Relaxed structures: P63mc GaN(11-20) on P4/nmm SnO(001)

1 cell of GaN(11-20) on 2 of SnO(001), with [1-100] along [110]; the film is strained by +3.6% and −2.6% in the plane and +0.1% along its normal. The learned potential PET-MAD placed the film on the substrate, for up to three pairs of terminations. DFT then relaxed up to 6 Å on each side of the interface, with the rest of the substrate held and the rest of the film rigid, and the same atoms of each slab alone.

The strained slab of P63mc GaN(11-20) alone (24 Ga and 24 N atoms), relaxed in r2SCAN+rVV10:
48
Lattice="3.7972 3.7972 0 -3.7972 3.7972 0 0 0 30.72" pbc="T T F"
N -0.426 1.708 6.608
N 0.189 6.12 6.608
Ga -3.072 4.083 6.816
Ga 1.611 4.969 6.816
Ga -0.305 2.85 8.149
Ga -0.954 5.998 8.149
N 1.456 3.621 8.185
N -1.725 4.238 8.185
N -0.443 1.737 9.785
Ga -2.85 4.113 9.802
Ga 1.581 4.746 9.802
N 0.159 6.137 9.785
Ga -0.32 2.842 11.374
N 1.452 3.626 11.38
N -1.73 4.241 11.38
Ga -0.946 6.013 11.373
N -0.445 1.73 12.966
Ga -2.847 4.116 12.966
Ga 1.577 4.742 12.966
N 0.166 6.139 12.966
Ga -0.322 2.844 14.56
N 1.453 3.628 14.56
N -1.732 4.241 14.56
Ga -0.948 6.015 14.56
N -0.445 1.73 16.154
Ga -2.847 4.116 16.154
Ga 1.577 4.742 16.153
N 0.166 6.139 16.153
Ga -0.322 2.844 17.747
N 1.453 3.628 17.747
N -1.732 4.241 17.747
Ga -0.948 6.015 17.747
N -0.445 1.73 19.341
Ga -2.847 4.116 19.341
Ga 1.577 4.743 19.341
N 0.166 6.139 19.34
Ga -0.321 2.853 20.91
N 1.453 3.64 20.936
N -1.743 4.24 20.935
Ga -0.957 6.015 20.909
N -0.443 1.728 22.53
N 0.168 6.137 22.529
Ga -2.857 4.101 22.564
Ga 1.594 4.754 22.564
Ga -0.286 3.076 23.892
Ga -1.179 5.979 23.891
N 1.476 3.61 24.11
N -1.714 4.216 24.109
